Relaxed structures: R-3m TlBiS2(10-14) on Fm-3m SrS(100)

1 cell of TlBiS2(10-14) on 2 of SrS(100), with [1-210] along [011]; the film is strained by +3.9% and −2.6% in the plane and +0.0% along its normal. The learned potential PET-MAD placed the film on the substrate, for up to three pairs of terminations. DFT then relaxed up to 6 Å on each side of the interface, with the rest of the substrate held and the rest of the film rigid, and the same atoms of each slab alone.

The interface (8 Bi, 28 S, 12 Sr and 8 Tl atoms), relaxed in r2SCAN+rVV10:
56
Lattice="4.2603 0 0 0 8.5205 0 0 0 53.76" pbc="T T F"
S 0.004 0.003 7.332
S 0.004 4.264 7.332
Sr 2.134 2.133 7.378
Sr 2.134 6.393 7.378
Sr 0.005 0.004 10.32
S 2.133 2.134 10.335
Sr 0.005 4.264 10.32
S 2.133 6.395 10.335
S 0 0 13.342
Sr 2.13 2.13 13.342
S 0 4.26 13.342
Sr 2.13 6.39 13.342
Sr 0 0 16.354
S 2.13 2.13 16.354
Sr 0 4.26 16.354
S 2.13 6.39 16.354
S 4.26 0.01 19.358
Sr 2.13 2.134 19.358
S 4.26 4.251 19.38
Sr 2.13 6.386 19.351
S 2.13 6.385 22.325
S 2.129 2.142 22.404
Sr 4.26 4.291 22.412
Sr 0 8.494 22.359
S 0.014 0.249 25.285
Bi 2.114 2.077 25.34
S 0.018 4.045 25.438
Tl 2.138 6.418 25.412
S 2.127 2.077 28.136
Bi 0.002 3.965 28.338
Tl 4.257 8.231 28.338
S 2.128 5.846 28.537
S 0.003 3.839 31.166
Tl 2.131 1.479 31.315
Bi 2.131 5.736 31.311
S 0.002 7.63 31.457
S 2.133 5.713 34.152
Tl 0.001 3.353 34.301
Bi 0.001 7.609 34.298
S 2.132 0.983 34.443
S 0.003 7.587 37.139
Bi 2.131 0.963 37.285
Tl 2.131 5.227 37.288
S 0.002 2.857 37.43
S 2.133 0.94 40.126
Bi 0.001 2.837 40.272
Tl 0.001 7.101 40.275
S 2.132 4.731 40.417
S 0.004 2.707 43.193
Tl 2.137 0.36 43.262
Bi 2.133 4.547 43.384
S 0.009 6.528 43.515
S 2.118 4.591 46.053
Bi 0.015 6.638 46.101
S 2.12 8.396 46.225
Tl 0.005 2.286 46.421

The strained slab of R-3m TlBiS2(10-14) alone (8 Bi, 16 S and 8 Tl atoms), relaxed in r2SCAN+rVV10:
32
Lattice="4.2603 0 0 0 8.5205 0 0 0 34.56" pbc="T T F"
Tl 2.1 6.296 6.705
S 0.034 0.162 6.875
Bi 1.992 1.956 6.974
S 0.055 3.987 7.031
S 2.13 2.073 9.567
Bi 4.257 4.037 9.71
Tl 4.252 8.224 9.831
S 2.135 5.889 9.878
S 0.003 3.853 12.656
Tl 2.131 1.493 12.805
Bi 2.131 5.75 12.802
S 0.002 7.643 12.947
S 2.133 5.726 15.643
Tl 0.001 3.367 15.792
Bi 0.001 7.623 15.789
S 2.132 0.997 15.934
S 0.003 7.6 18.63
Bi 2.131 0.977 18.776
Tl 2.131 5.241 18.779
S 0.002 2.871 18.921
S 2.133 0.954 21.616
Bi 0.001 2.85 21.762
Tl 0.001 7.115 21.766
S 2.132 4.745 21.908
S 0.004 2.721 24.683
Tl 2.137 0.374 24.753
Bi 2.133 4.561 24.875
S 0.009 6.542 25.006
S 2.118 4.605 27.543
Bi 0.014 6.652 27.591
S 2.12 8.409 27.716
Tl 0.005 2.3 27.911
